Relaxed point defects in Cu2BeGeSe4 (I-4)

Each is one defect in a periodic cell, named by the atoms that it adds and removes. Nearby atoms may have rearranged, and its site needn't be the most stable one. Unless it was free, the lattice is the bulk crystal's, which may come from another functional.

Se in place of one Be atom (Be5Cu12Ge6Se25, charge +1, atomic moments summing to 0.8 μB), loosely relaxed in r2SCAN:
48
Lattice="2.7512 -8.2535 -5.3507 2.7512 8.2535 -5.3507 8.2535 -2.7512 5.3507" pbc="T T T"
Cu 5.477 2.787 -7.985
Cu 5.392 -2.657 -7.928
Se 7.016 -1.388 -6.789
Se 4.073 -4.203 -6.712
Se 4.103 1.294 -6.748
Ge 5.562 -0.092 -5.431
Cu 2.755 -8.212 -5.337
Cu 8.314 -2.789 -5.306
Cu 2.776 -2.734 -5.297
Ge 5.463 -5.484 -5.236
Se 3.899 4.382 -4.17
Se 7.045 1.298 -4.139
Se 4.146 -6.935 -3.87
Se 6.83 -4.045 -3.894
Se 12.338 -3.995 -3.918
Se 4.228 -1.413 -3.923
Se 9.727 -1.437 -3.939
Se 4.99 2.327 -3.137
Be 5.51 -8.26 -2.685
Be 5.519 -2.733 -2.654
Be 11.019 -2.734 -2.661
Cu 2.702 0.002 -2.715
Cu 8.298 -0.049 -2.67
Cu 8.289 -5.473 -2.648
Cu 8.256 5.449 -2.596
Se 1.254 -1.388 -1.468
Se 9.661 1.46 -1.459
Se 9.71 -9.559 -1.419
Se 6.855 -6.952 -1.44
Se 9.736 -4.054 -1.387
Se 4.184 -4.029 -1.404
Se 6.842 -1.435 -1.387
Se 6.852 4.057 -1.331
Se 4.033 1.166 -1.096
Cu 5.601 -5.446 -0.084
Ge 2.755 -2.631 -0.082
Cu 10.997 0.004 -0.085
Ge 8.288 -8.249 -0.007
Ge 8.296 -2.743 0.007
Ge 8.296 2.807 0.015
Cu 5.632 -0.087 0.165
Se 9.57 -6.805 1.416
Se 6.954 -4.161 1.4
Se 9.575 -1.257 1.393
Se 7.003 1.362 1.446
Se 4.073 -1.349 1.46
Be 8.236 -5.506 2.641
Be 8.267 0.016 2.684

Cu in place of one Se atom (Be6Cu13Ge6Se23, charge +1), relaxed in r2SCAN:
48
Lattice="2.7512 -8.2535 -5.3507 2.7512 8.2535 -5.3507 8.2535 -2.7512 5.3507" pbc="T T T"
Cu 5.507 -2.785 -8.008
Be 8.39 -0.113 -7.896
Cu 5.347 2.882 -7.879
Se 4.095 -4.224 -6.75
Se 6.921 -1.289 -6.795
Se 4.083 1.275 -6.795
Cu 8.234 -2.776 -5.368
Cu 2.793 2.751 -5.372
Ge 5.524 0.02 -5.314
Cu 8.259 2.747 -5.333
Ge 5.512 5.489 -5.335
Ge 5.316 -5.675 -5.199
Se 6.741 -4.074 -4.005
Se 4.182 -1.424 -3.963
Se 9.679 -1.431 -3.971
Se 12.336 -4.08 -3.904
Se 6.815 1.468 -3.912
Se 4.196 4.055 -3.934
Cu 4.01 -7.076 -3.77
Cu 8.231 -5.454 -2.766
Be 10.984 -2.763 -2.709
Be 5.52 -2.744 -2.722
Cu 2.789 0.037 -2.674
Cu 8.261 0.011 -2.671
Be 5.473 2.749 -2.625
Se 9.73 -9.525 -1.42
Se 6.832 -6.91 -1.435
Se 4.223 -4.066 -1.427
Se 9.692 -4.064 -1.45
Se 1.358 -1.411 -1.403
Se 6.82 -1.437 -1.428
Se 9.732 1.45 -1.437
Se 6.839 4.084 -1.425
Se 4.152 1.462 -1.344
Cu 11.038 -5.492 -0.07
Cu 10.853 5.386 -0.112
Ge 8.261 -8.24 0
Ge 8.279 -2.73 -0.033
Cu 5.542 0.03 -0.032
Ge 8.281 2.75 -0.035
Se 9.595 -6.766 1.368
Se 6.956 -4.161 1.386
Se 4.082 -1.274 1.381
Se 9.599 -1.3 1.385
Se 6.966 1.342 1.388
Be 8.303 0.043 2.642
Be 8.265 -5.456 2.668
Cu 5.527 -2.717 2.668

Cu in place of one Se atom (Be6Cu13Ge6Se23, charge -1), loosely relaxed in r2SCAN:
48
Lattice="2.7512 -8.2535 -5.3507 2.7512 8.2535 -5.3507 8.2535 -2.7512 5.3507" pbc="T T T"
Cu 5.472 -2.488 -8.149
Cu 6.071 0.139 -8.126
Cu 5.552 2.537 -8.135
Be 8.286 -0.184 -7.876
Se 4.066 -4.046 -6.986
Se 4.025 1.29 -6.644
Se 6.978 -1.435 -6.544
Ge 5.105 -5.693 -5.425
Ge 5.504 5.457 -5.389
Cu 8.267 2.709 -5.335
Cu 8.357 -3.038 -5.168
Ge 5.464 -0.035 -5.221
Cu 3.191 -7.094 -4.882
Se 12.498 -3.693 -4.158
Se 6.63 -4.211 -4.018
Se 4.109 -1.505 -3.919
Se 9.682 -1.461 -3.931
Se 6.797 1.453 -3.9
Se 4.171 4.122 -3.919
Cu 8.208 -5.523 -2.772
Be 5.475 -2.854 -2.724
Be 11.058 -2.756 -2.709
Cu 2.707 -0.012 -2.651
Cu 8.233 -0.018 -2.661
Be 5.456 2.765 -2.649
Se 4.171 -4.178 -1.454
Se 9.685 -4.107 -1.498
Se 6.763 -1.497 -1.451
Se 9.712 1.423 -1.454
Se 6.87 4.047 -1.454
Se 9.822 -9.514 -1.379
Se 6.804 -6.993 -1.429
Se 4.137 1.476 -1.443
Se 1.309 -1.435 -1.335
Cu 10.992 -5.564 -0.073
Ge 8.272 -2.761 -0.068
Cu 5.407 -0.037 -0.086
Ge 8.272 -8.288 -0.016
Cu 10.968 0.068 0.059
Ge 8.327 2.779 0.057
Se 6.855 1.265 1.302
Se 9.631 -6.883 1.405
Se 6.996 -4.216 1.376
Se 4.053 -1.33 1.411
Se 9.53 -1.312 1.392
Be 8.206 0.12 2.591
Be 8.322 -5.517 2.698
Cu 5.597 -2.733 2.686

Cu in place of one Se atom (Be6Cu13Ge6Se23, charge -3), loosely relaxed in r2SCAN:
48
Lattice="2.7512 -8.2535 -5.3507 2.7512 8.2535 -5.3507 8.2535 -2.7512 5.3507" pbc="T T T"
Be 7.892 -0.184 -8.25
Cu 5.456 -2.704 -8.109
Cu 5.091 2.871 -7.821
Se 4.037 -4.15 -6.88
Se 6.919 -1.432 -6.709
Se 3.953 1.222 -6.672
Cu 8.448 -2.708 -5.385
Ge 5.306 -5.608 -5.304
Ge 5.513 -0.059 -5.345
Cu 8.297 2.658 -5.312
Cu 2.73 2.812 -5.307
Cu 3.439 -7.921 -4.705
Se 6.955 -4.054 -4.166
Se 12.411 -3.91 -4.018
Se 4.205 4.095 -3.957
Se 4.202 -1.518 -3.943
Se 9.758 -1.387 -3.935
Se 6.796 1.432 -3.932
Cu 4.466 -6.403 -3.218
Be 5.633 -2.916 -2.864
Cu 8.153 -5.59 -2.742
Be 10.988 -2.797 -2.733
Cu 2.76 -0.053 -2.685
Cu 8.256 -0.008 -2.655
Be 5.455 2.755 -2.686
Se 4.412 -4.45 -1.768
Se 6.496 -6.981 -1.668
Se 9.653 -4.146 -1.485
Se 6.758 -1.502 -1.454
Se 6.886 4.049 -1.477
Se 4.173 1.45 -1.443
Se 9.691 1.481 -1.409
Se 1.179 -1.212 -1.289
Se 9.968 -9.675 -1.23
Ge 8.273 -8.185 -0.177
Ge 2.794 -2.805 -0.247
Ge 8.256 -2.774 -0.072
Cu 10.992 -5.534 -0.027
Cu 5.391 -0.067 -0.018
Ge 8.253 2.764 0.076
Se 6.875 -4.136 1.356
Se 3.976 -1.352 1.427
Se 9.565 -1.344 1.358
Se 6.883 1.189 1.399
Se 9.502 -6.664 1.464
Be 8.201 -5.325 2.734
Be 8.237 -0.05 2.694
Cu 5.585 -2.609 2.756

Cu in place of one Se atom (Be6Cu13Ge6Se23, charge -2, atomic moments summing to 0.7 μB), loosely relaxed in r2SCAN:
48
Lattice="2.7512 -8.2535 -5.3507 2.7512 8.2535 -5.3507 8.2535 -2.7512 5.3507" pbc="T T T"
Cu 5.442 -2.749 -8.085
Be 8.073 -0.16 -8.141
Cu 5.118 2.847 -7.847
Se 4.025 -4.187 -6.851
Se 6.9 -1.407 -6.756
Se 3.968 1.196 -6.722
Ge 5.26 -5.704 -5.36
Cu 8.365 -2.741 -5.385
Ge 5.506 -0.055 -5.345
Cu 8.26 2.689 -5.26
Cu 2.771 2.786 -5.341
Cu 3.486 -7.677 -4.899
Se 6.829 -4.094 -4.194
Se 12.356 -3.987 -3.995
Se 4.187 -1.51 -3.958
Se 9.727 -1.423 -3.953
Se 4.207 4.084 -3.956
Se 6.784 1.417 -3.915
Cu 4.53 -6.382 -3.168
Cu 8.137 -5.556 -2.809
Be 5.576 -2.911 -2.846
Be 10.946 -2.833 -2.736
Cu 2.744 -0.061 -2.701
Cu 8.264 -0.022 -2.662
Be 5.451 2.748 -2.678
Se 4.354 -4.39 -1.676
Se 6.518 -6.908 -1.632
Se 9.625 -4.163 -1.482
Se 6.766 -1.514 -1.473
Se 6.868 4.043 -1.45
Se 4.173 1.418 -1.447
Se 9.7 1.47 -1.412
Se 1.202 -1.212 -1.262
Se 9.972 -9.672 -1.23
Ge 2.798 -2.776 -0.184
Ge 8.273 -8.189 -0.145
Ge 8.25 -2.774 -0.069
Cu 10.983 -5.537 -0.033
Cu 5.47 -0.043 -0.035
Ge 8.265 2.752 0.04
Se 9.575 -1.336 1.339
Se 6.89 -4.137 1.377
Se 4.052 -1.325 1.434
Se 6.917 1.241 1.391
Se 9.506 -6.664 1.477
Be 8.21 -5.325 2.747
Be 8.249 -0.059 2.677
Cu 5.594 -2.644 2.781

Cu in place of one Ge atom (Be6Cu13Ge5Se24, charge -3), relaxed in r2SCAN:
48
Lattice="2.7512 -8.2535 -5.3507 2.7512 8.2535 -5.3507 8.2535 -2.7512 5.3507" pbc="T T T"
Cu 5.504 0.006 -10.671
Cu 5.558 -2.724 -8.04
Be 8.239 -0.101 -8.025
Cu 5.431 2.726 -7.996
Se 4.074 -4.166 -6.776
Se 6.951 -1.277 -6.8
Se 4.051 1.257 -6.77
Ge 5.512 -5.513 -5.363
Cu 8.185 -2.713 -5.383
Cu 5.517 -0.018 -5.352
Cu 2.79 2.672 -5.381
Ge 5.517 5.456 -5.353
Cu 2.787 -2.725 -5.308
Ge 10.963 0.009 -5.33
Cu 8.213 2.692 -5.28
Se 9.627 -1.435 -3.961
Se 4.199 4.028 -3.959
Se 4.197 -6.932 -3.92
Se 6.801 -4.06 -3.936
Se 12.299 -4.038 -3.91
Se 4.221 -1.445 -3.935
Se 6.785 1.408 -3.917
Cu 8.247 -5.491 -2.655
Be 5.4 -2.75 -2.714
Be 10.997 -2.645 -2.66
Cu 2.779 -0.051 -2.68
Cu 8.23 0.034 -2.658
Be 5.596 2.729 -2.726
Be 10.998 2.737 -2.664
Cu 8.255 5.495 -2.664
Se 9.698 -9.551 -1.402
Se 6.796 -6.955 -1.422
Se 4.195 -4.119 -1.396
Se 9.707 -4.051 -1.409
Se 1.304 -1.454 -1.382
Se 6.815 -1.473 -1.43
Se 4.206 1.449 -1.448
Se 9.718 1.427 -1.376
Se 6.795 4.085 -1.381
Ge 8.259 -2.753 0.007
Cu 5.533 0.013 -0.039
Ge 8.279 2.789 -0.019
Se 9.557 -6.793 1.393
Se 6.934 -4.217 1.415
Se 4.106 -1.314 1.358
Se 9.574 -1.308 1.438
Se 6.948 1.329 1.395
Be 8.264 0.016 2.671

Cu in place of one Ge atom (Be6Cu13Ge5Se24, charge -2, atomic moments summing to 0.9 μB), relaxed in r2SCAN:
48
Lattice="2.7512 -8.2535 -5.3507 2.7512 8.2535 -5.3507 8.2535 -2.7512 5.3507" pbc="T T T"
Cu 5.503 0.003 -10.677
Cu 5.563 -2.757 -8.048
Be 8.227 -0.072 -8.031
Cu 5.438 2.742 -8.024
Se 4.072 -4.175 -6.769
Se 6.917 -1.273 -6.809
Se 4.084 1.261 -6.79
Ge 5.521 -5.507 -5.369
Cu 8.171 -2.7 -5.386
Cu 2.8 2.684 -5.396
Ge 5.516 5.468 -5.358
Cu 2.784 -2.729 -5.312
Cu 5.513 -0.005 -5.341
Ge 10.973 0.008 -5.343
Cu 8.222 2.691 -5.282
Se 9.642 -1.429 -3.955
Se 4.212 4.021 -3.961
Se 4.198 -6.922 -3.941
Se 6.797 -4.054 -3.933
Se 12.313 -4.057 -3.917
Se 4.212 -1.45 -3.934
Se 6.791 1.428 -3.912
Cu 8.242 -5.489 -2.662
Be 5.4 -2.751 -2.694
Be 11.006 -2.681 -2.662
Cu 2.779 -0.043 -2.676
Cu 8.224 0.03 -2.658
Be 5.591 2.734 -2.695
Be 11.002 2.741 -2.666
Cu 8.255 5.491 -2.663
Se 9.696 -9.557 -1.403
Se 6.797 -6.951 -1.422
Se 4.196 -4.12 -1.389
Se 9.706 -4.059 -1.408
Se 6.81 -1.469 -1.42
Se 1.305 -1.449 -1.387
Se 4.21 1.442 -1.433
Se 9.71 1.425 -1.387
Se 6.797 4.096 -1.369
Ge 8.261 -2.755 0.004
Cu 5.52 -0.001 -0.014
Ge 8.27 2.779 -0.003
Se 9.553 -6.794 1.389
Se 6.939 -4.206 1.411
Se 4.086 -1.321 1.382
Se 9.579 -1.313 1.424
Se 6.946 1.324 1.402
Be 8.266 0.008 2.674

Be in place of one Se atom (Be7Cu12Ge6Se23, charge +2), relaxed in r2SCAN:
48
Lattice="2.7512 -8.2535 -5.3507 2.7512 8.2535 -5.3507 8.2535 -2.7512 5.3507" pbc="T T T"
Cu 5.662 -2.641 -8.188
Cu 5.349 2.904 -7.801
Be 8.56 -0.381 -7.663
Se 4.204 -4.149 -6.867
Se 4.105 1.237 -6.76
Se 6.953 -1.373 -6.696
Be 2.94 -5.247 -5.412
Cu 2.849 -2.801 -5.424
Cu 8.234 -2.844 -5.284
Ge 5.542 -0.008 -5.283
Ge 10.904 -0.046 -5.278
Cu 2.802 2.684 -5.339
Cu 8.25 2.706 -5.251
Ge 5.551 5.438 -5.28
Ge 5.31 -5.72 -5.119
Se 6.758 -4.146 -3.932
Se 12.298 -4.082 -3.908
Se 4.211 -1.472 -3.934
Se 9.644 -1.503 -3.885
Se 4.216 3.997 -3.926
Se 6.804 1.43 -3.85
Cu 8.244 -5.523 -2.688
Be 5.545 -2.785 -2.683
Cu 2.851 0.017 -2.665
Cu 8.255 5.373 -2.733
Be 10.99 -2.796 -2.644
Cu 8.27 -0.003 -2.634
Be 5.472 2.723 -2.566
Be 11.039 2.832 -2.541
Se 6.81 -6.954 -1.384
Se 4.26 -4.1 -1.373
Se 9.697 -4.107 -1.405
Se 6.837 -1.469 -1.398
Se 1.432 -1.424 -1.364
Se 9.767 1.414 -1.394
Se 6.844 4.051 -1.37
Se 9.865 -9.416 -1.292
Se 4.146 1.443 -1.297
Cu 10.744 5.213 -0.24
Ge 8.293 -2.759 -0.002
Cu 5.564 0.009 -0.033
Ge 8.286 2.715 -0.005
Se 9.652 -6.859 1.348
Se 7.025 -4.235 1.426
Se 9.618 -1.352 1.423
Se 4.151 -1.312 1.422
Se 6.953 1.316 1.392
Be 8.369 0.092 2.542

Be in place of one Se atom (Be7Cu12Ge6Se23, charge -2), relaxed in r2SCAN:
48
Lattice="2.7512 -8.2535 -5.3507 2.7512 8.2535 -5.3507 8.2535 -2.7512 5.3507" pbc="T T T"
Cu 5.251 2.433 -8.258
Be 7.865 -0.151 -8.24
Cu 5.459 -2.732 -8.1
Se 4.097 -4.185 -6.8
Se 6.893 -1.4 -6.734
Se 3.962 1.223 -6.69
Cu 8.5 -2.643 -5.47
Ge 5.517 -5.478 -5.277
Cu 2.765 -2.795 -5.333
Ge 5.479 -0.055 -5.328
Cu 8.247 2.69 -5.339
Cu 2.74 2.79 -5.293
Cu 3.356 -7.795 -4.493
Se 7.055 -3.939 -4.158
Se 12.309 -3.994 -3.961
Se 4.216 4.094 -3.973
Se 4.195 -1.506 -3.893
Se 9.758 -1.373 -3.947
Se 6.795 1.421 -3.937
Be 4.632 -6.326 -3.412
Be 5.633 -2.925 -2.85
Cu 8.194 -5.552 -2.779
Be 10.936 -2.813 -2.683
Cu 8.246 -0.025 -2.656
Be 5.464 2.754 -2.704
Cu 2.739 -0.063 -2.603
Se 4.382 -4.559 -1.898
Se 6.45 -6.896 -1.785
Se 6.898 4.03 -1.476
Se 9.645 -4.16 -1.426
Se 6.761 -1.517 -1.425
Se 4.193 1.467 -1.415
Se 9.697 1.452 -1.399
Se 9.947 -9.667 -1.207
Se 1.165 -1.232 -1.205
Ge 2.801 -2.812 -0.258
Ge 8.257 -8.176 -0.181
Ge 8.247 -2.786 -0.027
Cu 5.436 -0.046 0.015
Ge 8.259 2.738 0.043
Se 6.877 -4.176 1.371
Se 9.585 -1.359 1.389
Se 3.964 -1.332 1.416
Se 6.944 1.218 1.419
Se 9.546 -6.755 1.465
Be 8.292 -0.073 2.736
Be 8.234 -5.371 2.754
Cu 5.575 -2.61 2.75

Be in place of one Se atom (Be7Cu12Ge6Se23, charge -4), relaxed in r2SCAN:
48
Lattice="2.7512 -8.2535 -5.3507 2.7512 8.2535 -5.3507 8.2535 -2.7512 5.3507" pbc="T T T"
Cu 5.254 2.226 -8.386
Be 7.836 -0.111 -8.306
Cu 5.401 -2.712 -8.039
Se 6.887 -1.353 -6.761
Se 4.073 -4.198 -6.735
Se 3.94 1.235 -6.688
Cu 8.536 -2.571 -5.504
Ge 5.534 -5.516 -5.261
Cu 2.722 -2.823 -5.267
Ge 5.488 -0.016 -5.337
Cu 2.725 2.777 -5.267
Cu 3.383 -7.754 -4.633
Se 7.075 -3.9 -4.218
Se 12.279 -3.989 -3.95
Se 6.83 1.503 -4.001
Se 4.218 -1.478 -3.914
Se 9.764 -1.386 -3.87
Se 4.141 4.084 -3.864
Be 4.659 -6.305 -3.419
Be 5.635 -2.943 -2.905
Cu 8.176 -5.502 -2.806
Cu 8.2 -0.001 -2.66
Be 5.445 2.753 -2.699
Be 10.896 -2.83 -2.644
Cu 2.726 -0.085 -2.585
Se 4.247 -4.462 -2.141
Se 6.338 -6.858 -2.014
Se 6.907 4.042 -1.48
Se 9.621 -4.186 -1.372
Se 6.728 -1.52 -1.416
Se 4.232 1.431 -1.431
Se 9.678 1.457 -1.374
Se 9.883 -9.592 -1.151
Se 1.253 -1.317 -1.137
Cu 5.436 -5.462 -0.215
Ge 8.157 -8.003 -0.115
Ge 2.955 -2.936 -0.124
Ge 8.205 -2.794 0.004
Cu 5.419 -0.068 0.055
Ge 8.233 2.736 0.073
Se 6.845 -4.221 1.364
Se 9.553 -1.369 1.425
Se 3.943 -1.297 1.495
Se 6.935 1.21 1.452
Se 9.562 -6.777 1.601
Be 8.301 -5.387 2.81
Cu 5.602 -2.589 2.772
Be 8.259 -0.081 2.805

Be in place of one Se atom (Be7Cu12Ge6Se23, charge -1, atomic moments summing to 0.8 μB), loosely relaxed in r2SCAN:
48
Lattice="2.7512 -8.2535 -5.3507 2.7512 8.2535 -5.3507 8.2535 -2.7512 5.3507" pbc="T T T"
Be 7.921 -0.171 -8.246
Cu 5.249 2.496 -8.228
Cu 5.456 -2.779 -8.071
Se 4.086 -4.217 -6.78
Se 6.895 -1.397 -6.746
Se 3.97 1.23 -6.71
Cu 8.481 -2.654 -5.462
Ge 5.507 -5.499 -5.255
Ge 5.482 -0.046 -5.339
Cu 8.237 2.694 -5.349
Cu 2.734 2.763 -5.299
Cu 3.39 -7.758 -4.503
Se 7.037 -3.936 -4.155
Se 9.742 -1.376 -3.952
Se 4.196 4.053 -3.951
Se 12.345 -4.012 -3.942
Se 4.183 -1.496 -3.926
Se 6.797 1.419 -3.943
Be 4.628 -6.32 -3.327
Be 5.618 -2.885 -2.86
Cu 8.189 -5.539 -2.793
Be 10.952 -2.809 -2.7
Cu 8.241 -0.022 -2.656
Be 5.474 2.738 -2.685
Cu 2.737 -0.068 -2.611
Se 4.364 -4.494 -1.874
Se 6.479 -6.895 -1.776
Se 6.899 4.034 -1.47
Se 9.643 -4.148 -1.45
Se 6.763 -1.509 -1.434
Se 9.703 1.442 -1.401
Se 4.174 1.458 -1.401
Se 9.924 -9.651 -1.211
Se 1.182 -1.256 -1.21
Ge 8.255 -8.183 -0.151
Ge 2.764 -2.836 -0.202
Cu 11.005 -5.548 -0.024
Ge 8.241 -2.786 -0.039
Cu 5.457 -0.037 -0.003
Ge 8.277 2.742 0.032
Se 9.544 -6.736 1.446
Se 6.877 -4.176 1.364
Se 9.579 -1.371 1.384
Se 3.991 -1.342 1.394
Se 6.95 1.238 1.406
Be 8.224 -5.373 2.746
Cu 5.578 -2.619 2.744
Be 8.288 -0.078 2.714

Be in place of one Se atom (Be7Cu12Ge6Se23, charge -3, atomic moments summing to 0.7 μB), loosely relaxed in r2SCAN:
48
Lattice="2.7512 -8.2535 -5.3507 2.7512 8.2535 -5.3507 8.2535 -2.7512 5.3507" pbc="T T T"
Be 7.815 -0.136 -8.297
Cu 5.269 2.302 -8.327
Cu 5.426 -2.74 -8.067
Se 4.079 -4.195 -6.769
Se 6.869 -1.369 -6.755
Se 3.943 1.226 -6.688
Cu 8.515 -2.569 -5.495
Ge 5.521 -5.491 -5.268
Cu 2.735 -2.823 -5.293
Ge 5.471 -0.033 -5.336
Cu 2.723 2.777 -5.283
Cu 3.352 -7.742 -4.603
Se 7.056 -3.895 -4.193
Se 6.808 1.453 -3.97
Se 12.276 -4.013 -3.946
Se 4.203 -1.493 -3.907
Se 9.763 -1.368 -3.901
Se 4.181 4.081 -3.931
Be 4.653 -6.313 -3.409
Be 5.623 -2.925 -2.864
Cu 8.163 -5.522 -2.805
Be 10.904 -2.825 -2.661
Be 5.462 2.754 -2.701
Cu 2.738 -0.064 -2.604
Cu 8.215 -0.013 -2.649
Se 6.346 -6.874 -1.954
Se 4.294 -4.483 -1.965
Se 6.887 4.046 -1.47
Se 9.625 -4.191 -1.398
Se 6.738 -1.517 -1.415
Se 9.682 1.45 -1.38
Se 4.211 1.457 -1.419
Se 9.918 -9.625 -1.177
Se 1.209 -1.255 -1.174
Ge 2.849 -2.844 -0.183
Ge 8.227 -8.051 -0.128
Cu 5.479 -5.532 -0.101
Ge 8.228 -2.791 -0.02
Cu 5.422 -0.058 0.035
Ge 8.234 2.733 0.054
Se 6.871 -4.199 1.366
Se 9.557 -1.365 1.408
Se 6.928 1.22 1.438
Se 3.951 -1.312 1.461
Se 9.581 -6.755 1.589
Be 8.257 -5.38 2.79
Cu 5.592 -2.604 2.768
Be 8.267 -0.075 2.769

Be in place of one Ge atom (Be7Cu12Ge5Se24, charge -2), relaxed in r2SCAN:
48
Lattice="2.7512 -8.2535 -5.3507 2.7512 8.2535 -5.3507 8.2535 -2.7512 5.3507" pbc="T T T"
Cu 5.515 -0.005 -10.681
Cu 5.544 -2.717 -7.977
Be 8.198 -0.058 -7.975
Cu 5.45 2.72 -7.961
Se 4.066 -4.194 -6.752
Se 6.879 -1.218 -6.683
Se 4.137 1.204 -6.672
Ge 5.518 -5.523 -5.357
Cu 8.219 -2.709 -5.377
Be 5.51 -0.014 -5.368
Cu 2.796 2.694 -5.375
Ge 5.51 5.479 -5.359
Cu 2.789 -2.717 -5.297
Ge 10.992 0.007 -5.333
Cu 8.19 2.696 -5.295
Se 4.298 -1.369 -4.035
Se 6.696 1.351 -4.023
Se 4.186 -6.928 -3.921
Se 6.813 -4.067 -3.941
Se 12.322 -4.057 -3.915
Se 9.688 -1.441 -3.933
Se 4.183 4.066 -3.943
Be 5.548 2.7 -2.753
Cu 8.253 -5.501 -2.66
Be 5.441 -2.71 -2.747
Cu 2.791 -0.049 -2.734
Cu 8.206 0.039 -2.724
Be 11 2.74 -2.675
Cu 8.251 5.494 -2.666
Be 11.052 -2.684 -2.621
Se 9.699 -9.561 -1.401
Se 6.806 -6.946 -1.402
Se 4.204 -4.067 -1.421
Se 9.705 -4.059 -1.405
Se 1.32 -1.443 -1.414
Se 6.81 -1.443 -1.43
Se 4.195 1.426 -1.442
Se 9.699 1.42 -1.409
Se 6.792 4.054 -1.41
Ge 8.244 -2.754 -0.013
Cu 5.497 -0.007 0
Ge 8.274 2.773 -0.015
Se 9.575 -6.81 1.415
Se 6.929 -4.212 1.398
Se 4.052 -1.311 1.413
Se 9.561 -1.318 1.413
Se 6.949 1.317 1.396
Be 8.261 0.001 2.67

Be in place of one Ge atom (Be7Cu12Ge5Se24, charge -1, atomic moments summing to 0.8 μB), relaxed in r2SCAN:
48
Lattice="2.7512 -8.2535 -5.3507 2.7512 8.2535 -5.3507 8.2535 -2.7512 5.3507" pbc="T T T"
Cu 5.508 -0.001 -10.689
Cu 5.549 -2.718 -7.987
Be 8.197 -0.054 -7.966
Cu 5.437 2.72 -7.976
Se 4.072 -4.19 -6.757
Se 6.867 -1.222 -6.683
Se 4.148 1.208 -6.675
Ge 5.517 -5.525 -5.355
Cu 8.206 -2.724 -5.383
Cu 2.802 2.705 -5.383
Cu 2.794 -2.71 -5.316
Be 5.51 -0.015 -5.326
Ge 11.003 0.007 -5.336
Cu 8.188 2.688 -5.318
Se 4.292 -1.376 -4.03
Se 6.705 1.365 -4.017
Se 4.18 -6.928 -3.923
Se 6.81 -4.063 -3.936
Se 12.327 -4.057 -3.921
Se 9.678 -1.438 -3.946
Se 4.192 4.06 -3.945
Cu 8.252 -5.501 -2.666
Be 5.435 -2.712 -2.718
Cu 2.786 -0.055 -2.731
Cu 8.204 0.037 -2.722
Be 5.549 2.701 -2.723
Be 11.002 2.745 -2.669
Cu 8.253 5.488 -2.68
Be 11.049 -2.689 -2.612
Se 9.697 -9.567 -1.411
Se 6.813 -6.944 -1.407
Se 4.192 -4.073 -1.415
Se 9.702 -4.058 -1.412
Se 1.318 -1.439 -1.41
Se 6.813 -1.441 -1.425
Se 4.191 1.418 -1.439
Se 9.698 1.419 -1.418
Se 6.803 4.062 -1.411
Ge 2.761 -2.763 -0.001
Ge 8.246 -2.755 -0.006
Cu 5.494 -0.012 -0.004
Ge 8.27 2.764 -0.005
Se 9.584 -6.799 1.405
Se 6.927 -4.217 1.388
Se 4.055 -1.307 1.419
Se 9.575 -1.318 1.405
Se 6.947 1.311 1.396
Be 8.266 -0.001 2.678

Ge in place of one Se atom (Be6Cu12Ge7Se23, charge -2), relaxed in r2SCAN:
48
Lattice="2.7512 -8.2535 -5.3507 2.7512 8.2535 -5.3507 8.2535 -2.7512 5.3507" pbc="T T T"
Cu 5.487 0.031 -10.666
Be 8.26 -0.048 -8.052
Cu 5.512 -2.729 -8.031
Se 4.089 -4.175 -6.772
Se 6.974 -1.356 -6.735
Se 4.038 1.301 -6.733
Cu 2.761 -2.755 -5.351
Ge 5.529 -0.015 -5.37
Ge 5.386 -5.627 -5.252
Cu 8.305 -2.763 -5.323
Cu 2.767 2.778 -5.32
Se 6.827 -4.059 -4.004
Se 6.826 1.449 -3.953
Se 4.219 4.107 -3.96
Se 12.31 -4.045 -3.944
Se 4.197 -1.433 -3.945
Se 9.716 -1.422 -3.94
Ge 4.109 -7.026 -3.811
Cu 2.693 -5.543 -2.773
Cu 8.21 -5.508 -2.689
Be 5.517 -2.824 -2.733
Be 10.993 -2.749 -2.677
Cu 2.779 0.029 -2.653
Cu 8.254 0.003 -2.66
Be 5.498 2.761 -2.698
Se 6.74 -6.956 -1.468
Se 4.152 -4.157 -1.524
Se 9.737 -9.535 -1.402
Se 9.68 -4.074 -1.423
Se 6.786 -1.464 -1.427
Se 1.297 -1.381 -1.392
Se 4.232 1.486 -1.432
Se 9.701 1.46 -1.394
Se 6.836 4.065 -1.422
Ge 8.272 -8.168 -0.015
Cu 5.485 -5.501 -0.044
Ge 2.838 -2.717 -0.04
Ge 8.257 -2.736 -0.015
Cu 5.472 -0.008 -0.016
Ge 8.235 2.752 0.028
Se 6.917 -4.188 1.368
Se 9.563 -1.298 1.413
Se 6.914 1.29 1.403
Se 9.554 -6.722 1.464
Se 4.126 -1.314 1.466
Be 8.239 -5.442 2.684
Cu 5.56 -2.751 2.714
Be 8.267 0.039 2.689
